Relaxed structures: amorphous Sn69Si23In8 oxide

A learned potential made each cell by melting and quenching, and DFT then relaxed it at 0 K.

A cell of the glass, with its volume free (In2O65Si8Sn23), relaxed in r2SCAN+rVV10:
98
Lattice="10.8005 0 0 0 10.8005 0 0 0 10.8005" pbc="T T T"
Sn 9.947 8.484 0.109
Sn 10.591 4.665 0.319
O 6.319 6.44 0.338
O 9.51 6.478 0.31
O 7.798 8.78 0.406
Sn 3.481 9.393 0.527
O 8.611 4.119 0.599
Si 1.69 6.956 0.581
O 3.311 7.173 0.675
Sn 1.442 1.455 0.843
O 2.946 2.733 0.86
In 8.498 2.04 1.007
Sn 4.467 5.561 1.252
Sn 7.894 5.854 1.413
O 10.462 1.705 1.609
O 9.942 9.717 1.639
O 5.199 3.614 1.721
O 2.223 10.575 1.674
O 0.961 6.934 2.012
O 7.457 0.74 2.204
O 0.293 4.289 2.22
Sn 8.129 9.592 2.359
O 8.105 7.524 2.513
O 2.982 4.913 2.584
O 3.798 9.035 2.564
O 5.323 6.523 2.739
O 1.913 1.991 3.002
O 4.47 1.118 3.097
Sn 3.657 3.061 3.081
O 8.865 2.912 3.152
O 7.636 5.21 3.308
O 6.401 9.619 3.376
Sn 0.043 2.627 3.485
Sn 1.237 5.648 3.479
Sn 2.967 10.534 3.714
Sn 5.07 8.12 3.831
Sn 6.307 0.919 3.939
Si 7.92 3.797 4.069
O 10.071 6.139 4.197
O 6.543 2.981 4.356
Sn 8.311 7.058 4.422
O 8.877 9.058 4.421
O 10.49 0.98 4.46
O 2.409 6.921 4.53
O 0.677 4.123 4.87
O 1.434 9.374 4.86
O 3.862 3.421 5.029
O 6.363 7.207 5.107
O 4.405 9.604 5.063
O 7.849 0.593 5.151
O 2.46 0.965 5.322
O 8.468 4.153 5.563
Si 1.689 7.884 5.631
Si 8.465 10.021 5.689
O 5.442 1.227 5.842
Sn 0.673 0.242 5.948
Sn 10.219 5.424 6.138
O 0.447 7.153 6.32
O 8.55 6.693 6.411
Sn 3.619 2.121 6.539
O 7.254 9.257 6.512
In 6.628 3.428 6.592
O 9.726 10.218 6.684
O 2.717 8.205 6.82
Sn 5.533 10.322 6.913
Sn 6.746 7.252 7.155
O 5.853 5.422 7.263
O 10.684 1.733 7.412
O 2.446 4.293 7.384
O 3.82 0.236 7.591
O 5.085 8.471 7.63
O 1.346 10.397 7.739
O 4.898 3.046 7.837
O 10.376 4.682 7.931
O 7.743 2.618 8.041
Sn 0.912 3.273 8.24
Sn 4.129 4.921 8.238
Si 3.549 8.152 8.157
O 2.451 1.928 8.34
O 6.577 0.208 8.475
Sn 10.325 0.139 8.691
Si 2.614 0.229 8.803
O 3.629 6.72 8.844
O 7.173 7.57 9.028
Si 7.36 1.463 9.064
O 9.709 9.16 9.128
O 3.044 9.298 9.244
O 8.801 1.049 9.828
O 1.203 0.382 9.958
O 3.734 0.602 10.234
O 0.425 3.029 10.18
O 4.45 4.467 10.187
O 6.571 2.039 10.443
Si 6.574 8.003 10.442
O 1.4 5.623 10.507
Sn 4.646 2.477 10.703
O 1.163 8.335 10.726
O 5.293 8.904 10.711

A cell of the glass, with its volume free (In4O66Si7Sn23), relaxed in r2SCAN+rVV10:
100
Lattice="10.8694 0 0 0 10.8694 0 0 0 10.8694" pbc="T T T"
O 5.816 0.294 0.024
O 1.099 7.689 0.215
Sn 2.273 9.313 0.161
O 8.269 4.265 0.35
O 4.056 2.373 0.533
O 0.482 10.224 0.485
Sn 1.236 5.737 0.57
Sn 8.266 6.377 0.651
O 6.872 2.166 0.992
O 1.515 1.823 1.148
O 5.225 5.006 1.078
O 8.691 10.868 1.066
Sn 10.483 1.108 1.191
O 9.099 8.312 1.243
Si 5.338 1.5 1.275
O 10.298 5.899 1.389
O 3.604 8.645 1.404
Si 8.004 3.201 1.624
O 9.418 2.558 2.026
O 2.287 5.036 1.999
O 4.483 0.264 2.098
Sn 3.997 4.144 2.315
O 8.025 6.284 2.637
O 5.118 2.427 2.749
Sn 8.559 9.733 2.713
Sn 4.717 9.224 2.877
O 10.428 10.822 2.924
O 7.357 3.767 3.008
Sn 9.965 6.557 3.227
O 6.636 8.725 3.221
O 2.907 3.119 3.728
O 3.708 7.813 3.826
O 7.761 0.294 3.869
O 1.892 0.495 3.924
Sn 3.703 1.257 3.855
O 0.864 7.045 3.871
O 9.688 4.686 4
O 4.49 5.206 4.04
O 9.108 8.261 4.109
Si 0.358 0.334 4.313
Si 8.091 4.405 4.295
O 4.552 10.403 4.52
Si 4.237 6.668 4.741
O 10.42 1.665 4.945
Sn 7.399 7.696 4.992
O 7.4 5.635 5.105
O 10.82 9.987 5.265
O 1.435 4.539 5.447
Sn 8.431 1.172 5.465
O 8.324 3.237 5.499
Sn 3.402 3.978 5.526
O 5.499 7.23 5.631
O 3.82 1.889 5.808
In 10.486 3.679 5.766
Sn 1.17 6.563 5.757
O 3.252 6.178 5.958
O 10.1 6.099 6.12
O 7.382 9.423 6.127
O 6.564 1.418 6.288
O 5.428 4.107 6.327
In 5.552 10.464 6.289
O 1.753 8.361 6.544
O 9.025 0.241 7.161
O 1.21 0.749 7.226
Sn 6.07 5.816 7.219
O 7.514 7.146 7.21
Sn 0.42 9.807 7.154
O 9.535 8.631 7.369
O 2.983 3.569 7.46
O 3.853 10.355 7.536
Sn 2.952 1.459 7.635
Si 8.217 9.735 7.684
Sn 6.123 2.764 7.751
O 10.78 3.417 7.825
O 1.211 6.156 7.912
Sn 9.351 6.605 7.87
In 2.74 7.605 8.234
O 8.492 4.878 8.299
O 4.671 6.724 8.348
O 6.593 10.161 8.309
O 4.754 1.605 8.625
Sn 1.585 4.298 8.668
O 7.714 2.306 8.84
O 5.87 4.491 8.843
O 0.874 9.116 9.013
Sn 4.808 10.405 9.341
Sn 9.376 3.491 9.403
O 8.731 9.8 9.356
O 2.158 2.42 9.462
O 3.715 8.714 9.699
O 9.477 7.006 9.832
O 2.843 5.486 10.013
In 7.835 0.684 10.18
O 9.805 1.73 10.238
O 0.266 4.472 10.181
Sn 4.988 5.782 10.172
O 3.027 0.234 10.362
Sn 10.19 8.819 10.433
O 6.639 6.884 10.501
Si 2.619 1.759 10.863

A cell of the glass, with its volume free (In2O65Si8Sn23), relaxed in r2SCAN+rVV10:
98
Lattice="11.0856 0 0 0 11.0856 0 0 0 11.0856" pbc="T T T"
O 4.131 2.424 0.08
O 10.29 0.867 0.27
O 1.822 1.077 0.3
O 0.651 9.093 0.412
Sn 2.274 10.187 0.431
O 6.626 4.807 0.508
Si 3.951 7.377 0.466
O 8.023 2.652 0.585
O 5.503 7.987 0.591
Sn 8.376 0.641 0.666
O 0.484 3.205 0.785
Sn 6.014 2.725 0.86
O 9.186 9.667 0.863
O 4.194 5.964 1.23
O 6.391 0.727 1.254
Sn 9.761 6.316 1.303
In 5.316 10.07 1.324
O 2.892 8.282 1.373
Sn 6.29 6.419 1.676
Sn 3.135 1.951 1.79
O 8.092 7.045 1.94
O 3.477 11.034 1.918
O 0.408 5.626 2.016
O 2.617 3.851 2.31
O 4.937 2.874 2.575
O 10.486 7.816 2.642
O 8.81 0.411 2.663
In 1.471 7.386 2.696
Sn 0.618 3.724 2.764
Sn 9.79 9.722 2.818
O 0.625 10.298 2.786
O 1.504 1.691 3.028
O 9.756 3.371 3.007
O 5.755 9.061 3.049
Sn 4.139 4.743 3.262
O 5.877 5.6 3.389
O 2.835 6.198 3.79
Si 0.962 0.389 3.866
Sn 9.139 1.882 4.065
Si 5.226 9.286 4.548
O 10.717 0.863 4.641
O 9.116 5.955 4.65
O 1.036 4.031 4.695
O 9.37 9.297 4.698
O 4.701 10.824 4.809
O 7.46 1.567 4.931
O 1.005 7.747 4.863
O 2.039 10.843 4.882
O 3.997 8.337 4.977
Sn 10.122 7.553 5.139
O 3.38 1.943 5.346
O 4.196 4.455 5.413
Si 3.408 0.349 5.533
Sn 2.716 7.031 5.636
O 6.457 9.096 5.587
Sn 2.318 3.469 6.064
O 6.568 5.487 6.161
O 9.031 3.368 6.257
Sn 8.5 5.344 6.45
Si 5.381 4.509 6.609
O 0.955 2.054 6.845
O 2.137 5.421 6.796
Sn 7.518 1.913 6.88
O 5.91 3.03 7.003
O 9.836 6.838 7.042
Si 6.622 9.548 7.117
O 3.313 10.98 7.143
O 9.429 0.878 7.258
O 6.806 0.1 7.402
O 2.846 7.808 7.517
O 8.049 8.979 7.658
Sn 10.337 2.693 7.817
O 4.605 5.039 7.973
O 3.172 2.604 8.085
O 5.435 9.006 8.055
O 10.966 4.491 8.204
Sn 1.988 1.017 8.272
Sn 8.73 10.599 8.539
O 8.244 5.44 8.561
Sn 2.461 6.139 8.711
Sn 3.649 9.278 8.702
O 8.517 2.634 8.772
Sn 10.162 6.129 9.041
O 0.808 6.952 9.326
O 1.982 10.367 9.269
O 0.479 1.914 9.385
Sn 4.249 3.599 9.425
O 10.294 9.789 9.384
O 6.119 3.088 9.807
O 2.791 4.739 10.027
O 3.521 7.475 9.973
Sn 7.918 4.058 10.087
O 7.639 11.056 10.067
O 4.09 10.031 10.598
O 9.769 7.523 10.685
O 9.555 5.021 10.816
Si 10.279 9.084 10.817
Si 0.397 1.859 11.054

A cell of the glass, with its volume free (In2O65Si8Sn23), relaxed in r2SCAN+rVV10:
98
Lattice="11.072 0 0 0 11.072 0 0 0 11.072" pbc="T T T"
O 0.311 7.58 0.139
O 2.554 10.149 0.178
O 2.216 5.138 0.43
O 2.033 2.073 0.602
O 5.204 0.517 0.737
O 7.338 4.625 0.864
O 4.794 6.584 1.14
Sn 4.158 2.202 1.176
O 9.173 6.941 1.408
O 7.171 9.797 1.45
Si 10.799 7.346 1.616
Si 2.5 9.583 1.69
Sn 2.904 6.233 1.859
O 2.014 8.026 1.916
O 4.412 4.014 1.993
Sn 6.008 5.121 2.163
O 0.381 5.951 2.188
O 1.305 10.61 2.321
Sn 1.399 1.691 2.462
O 3.902 9.612 2.49
Sn 5.581 10.599 2.487
O 10.5 8.553 2.642
O 3.31 1.476 2.849
O 1.248 3.612 3.008
In 8.166 8.292 2.984
O 5.944 1.373 3.096
O 9.722 4.016 3.278
Si 0.12 4.733 3.254
O 6.813 6.565 3.278
O 10.831 1.206 3.548
O 3.311 5.973 3.769
Sn 11.027 10.148 3.826
O 6.665 3.99 3.903
O 6.475 9.468 3.892
O 9.073 9.828 4.208
Sn 9.694 2.616 4.698
O 0.359 5.422 4.699
O 8.956 6.933 4.651
O 1.528 9.345 4.741
Sn 6.362 2.206 4.787
O 8.198 1.322 4.943
Sn 7.563 5.543 4.941
O 4.505 10.583 5.135
Si 5.713 9.512 5.325
Sn 2.243 5.73 5.372
O 5.156 8.037 5.561
O 8.589 3.989 5.839
Sn 2.748 10.291 5.92
O 10.633 10.903 5.876
O 5.989 5.606 6.12
Sn 8.636 10.497 6.076
O 1.903 0.948 6.205
O 10.805 2.431 6.312
In 10.216 6.976 6.315
O 1.199 7.154 6.38
O 6.749 10.014 6.442
O 5.636 1.843 6.53
O 2.111 4.142 6.532
Si 0.367 0.994 6.702
Si 5.201 6.875 6.688
O 3.621 6.485 6.834
O 9.143 8.75 7.033
O 8.404 6.227 7.321
O 10.759 4.859 7.47
O 3.18 9.285 7.564
O 8.489 0.732 7.66
Si 1.184 4.363 7.843
Sn 8.845 4.338 7.929
O 5.836 7.585 8.03
Sn 2.244 7.476 8.09
O 0.093 0.678 8.268
Sn 6.633 1.526 8.262
O 7.205 3.388 8.357
Sn 7.868 7.924 8.434
O 0.615 8.408 8.656
O 1.862 5.579 8.75
O 5.449 0.101 9.034
O 2.721 0.554 8.974
O 1.558 3.205 8.974
O 4.671 5.413 9.348
O 7.899 9.697 9.354
Sn 9.427 0.272 9.487
O 9.478 7.342 9.59
Sn 3.679 10.035 9.564
O 3.264 7.913 9.729
O 9.421 4.506 9.827
Sn 1.259 1.373 9.932
Si 10.734 8.345 9.938
Sn 3.15 4.368 9.971
O 7.682 1.119 10.163
O 7.089 6.974 10.171
Sn 5.094 7.109 10.207
O 4.264 2.793 10.358
O 10.351 9.838 10.385
O 5.227 9.103 10.562
O 10.529 1.471 10.669
Sn 6.632 10.533 10.676
Sn 8.533 5.816 10.933

A cell of the glass, with its volume free (In4O66Si7Sn23), relaxed in r2SCAN+rVV10:
100
Lattice="10.8268 0 0 0 10.8268 0 0 0 10.8268" pbc="T T T"
Si 8.569 10.765 0.021
O 1.241 2.199 0.2
Sn 5.844 6.787 0.21
O 5.145 10.498 0.366
Sn 2.545 6.433 0.472
In 7.592 3.882 0.601
O 4.037 7.936 0.746
O 6.307 2.367 0.822
O 9.908 3.493 1.181
O 1.201 5.059 1.181
O 1.48 7.968 1.294
O 6.735 8.189 1.35
O 8.038 10.589 1.537
Sn 10.674 1.54 1.579
O 5.961 5.219 1.626
O 0.218 10.454 1.608
O 9.485 7.458 1.67
Sn 10.207 5.592 1.793
Sn 2.941 9.394 1.777
Sn 6.197 10.129 2.097
O 3.115 0.434 2.368
O 8.343 4.989 2.481
Sn 0.016 8.736 2.491
O 3.252 5.974 2.587
In 7.842 7.586 3.01
O 4.668 9.105 3.077
O 5.643 0.89 3.198
Sn 5.042 5.196 3.319
O 0.184 1.994 3.455
O 0.265 6.366 3.516
O 1.772 9.17 3.478
Si 4.073 0.954 3.555
O 3.521 2.471 3.774
O 5.929 6.915 3.861
O 9.559 8.734 4.04
O 6.912 9.312 4.014
Si 8.197 4.683 4.106
Sn 2.212 6.237 4.324
O 9.293 3.602 4.519
O 6.651 4.283 4.5
Si 5.22 8.268 4.487
O 8.918 0.875 4.553
O 8.492 6.219 4.609
Si 9.957 2.11 4.696
O 3.615 7.771 4.855
O 3.924 5.029 4.951
O 3.955 10.758 5.008
O 1.415 4.524 5.269
Sn 10.025 7.244 5.428
Sn 2.355 9.307 5.416
Sn 3.043 3.257 5.514
O 1.159 7.595 5.499
Sn 8.062 10.216 5.495
O 4.928 2.59 6.008
O 0.796 10.405 5.974
O 0.031 2.097 6.081
O 5.72 8.397 6.059
O 2.586 1.43 6.4
O 8.765 8.551 6.409
O 8.012 2.653 6.575
O 6.633 0.109 6.685
Si 1.037 0.978 6.737
Sn 6.396 3.774 6.705
Sn 4.783 0.753 6.795
O 10.12 5.906 6.938
O 7.539 5.377 7.095
Sn 0.961 4.863 7.269
O 2.26 6.353 7.396
O 2.833 8.966 7.403
O 9.127 0.031 7.513
O 2.602 3.656 7.481
In 6.384 7.104 7.504
O 5.132 5.01 7.739
Si 1.883 7.785 8.073
O 0.334 8.22 8.073
Sn 8.093 1.637 8.246
O 6.002 2.137 8.319
O 0.951 0.943 8.365
Sn 9.39 8.981 8.363
O 10.548 3.854 8.462
O 8.26 7.36 8.636
O 4.155 0.244 8.662
Sn 8.757 5.353 8.761
Sn 3.741 4.39 8.985
O 5.574 7.825 9.271
O 8.24 3.358 9.368
O 1.915 4.962 9.614
O 2.451 7.66 9.587
In 4.041 9.126 9.625
O 7.377 0.372 9.738
Sn 2.332 1.082 9.741
O 3.765 2.53 9.926
Sn 5.544 1.381 10.174
O 7.197 5.551 10.212
O 9.313 9.474 10.247
Sn 0.362 3.938 10.383
O 9.945 5.567 10.444
O 4.232 5.545 10.54
O 2.517 10.209 10.677
O 9.501 1.257 10.808

A cell of the glass, with its volume free (In2O65Si8Sn23), relaxed in r2SCAN+rVV10:
98
Lattice="10.8892 0 0 0 10.8892 0 0 0 10.8892" pbc="T T T"
O 6.333 2.05 0.147
Si 1.961 0.564 0.235
O 1.353 9.88 0.161
O 9.046 0.155 0.3
O 7.232 7.45 0.268
Sn 8.426 9.075 0.26
O 10.223 8.285 0.407
O 4.598 8.798 0.628
O 10.851 4.418 0.707
O 0.788 1.529 0.814
O 3.334 0.571 1.119
O 8.64 2.662 1.094
O 1.74 7.333 1.539
O 2.376 3.648 1.628
Sn 5.554 6.993 1.666
Sn 10.011 1.134 1.8
O 5.29 3.478 1.939
Sn 0.575 8.864 1.928
Si 0.811 3.878 1.965
O 6.031 0.289 2.231
O 7.974 9.194 2.213
Sn 4.273 10.142 2.234
Sn 6.901 2.355 2.507
O 3.898 5.99 2.492
O 6.751 5.719 2.584
O 10.576 10.391 2.725
O 10.781 2.744 2.872
O 2.344 9.587 2.881
O 8.299 0.925 2.959
Si 7.361 10.454 2.961
Sn 3.679 4.064 3.068
O 5.294 8.506 3.063
O 0.83 4.944 3.23
Sn 2.037 6.603 3.33
O 8.021 3.48 3.821
O 0.323 7.722 3.771
O 3.083 2.56 4.148
O 5.942 2.067 4.362
O 9.333 5.544 4.361
O 3.936 10.597 4.366
Sn 10.033 3.726 4.506
Sn 7.257 5.42 4.455
Si 2.596 9.605 4.499
O 6.963 10.227 4.479
O 7.929 7.397 4.744
O 2.979 5.358 4.778
O 2.839 7.99 4.767
Sn 6.302 8.5 5.016
O 5.55 6.622 5.095
Sn 9.888 7.35 5.211
Sn 4.178 1.527 5.367
O 1.517 10.234 5.476
O 0.622 3.248 5.733
O 8.663 0.849 5.926
O 6.408 4.221 5.872
Sn 7.272 2.236 6.038
Sn 3.937 6.923 6.186
O 9.038 3.368 6.312
O 10.125 8.953 6.283
O 4.684 8.836 6.359
In 2.09 4.482 6.53
O 5.558 0.865 6.595
O 10.511 6.11 6.672
O 4.154 3.376 6.77
O 7.24 9.05 6.816
O 2.786 0.956 6.897
Si 1.471 10.817 7.016
Sn 8.929 10.215 7.156
O 0.061 0.721 7.346
Si 5.58 4.042 7.488
O 2.751 6.189 7.468
Sn 10.513 2.736 7.576
Sn 5.729 10.071 7.632
O 6.7 2.912 7.901
O 5.707 5.635 7.899
O 1.596 9.581 8.053
O 1.444 3.363 8.196
Si 10.04 6.217 8.239
O 7.423 0.264 8.289
O 8.525 6.787 8.477
In 3.203 2.279 8.569
O 10.032 4.641 8.752
O 0.287 7.019 9.055
O 5.722 8.251 9.063
O 9.426 9.556 9.061
O 4.635 3.633 9.161
O 4.616 10.486 9.239
O 9.33 2.252 9.288
Sn 6.766 6.502 9.388
Sn 0.388 8.91 9.487
O 2.193 0.966 9.616
Sn 7.741 1.124 10.009
Si 5.346 9.386 10.195
O 7.472 4.678 10.262
Sn 9.325 3.907 10.5
O 6.746 10.127 10.635
Sn 5.632 3.918 10.831
O 5.217 5.888 10.847
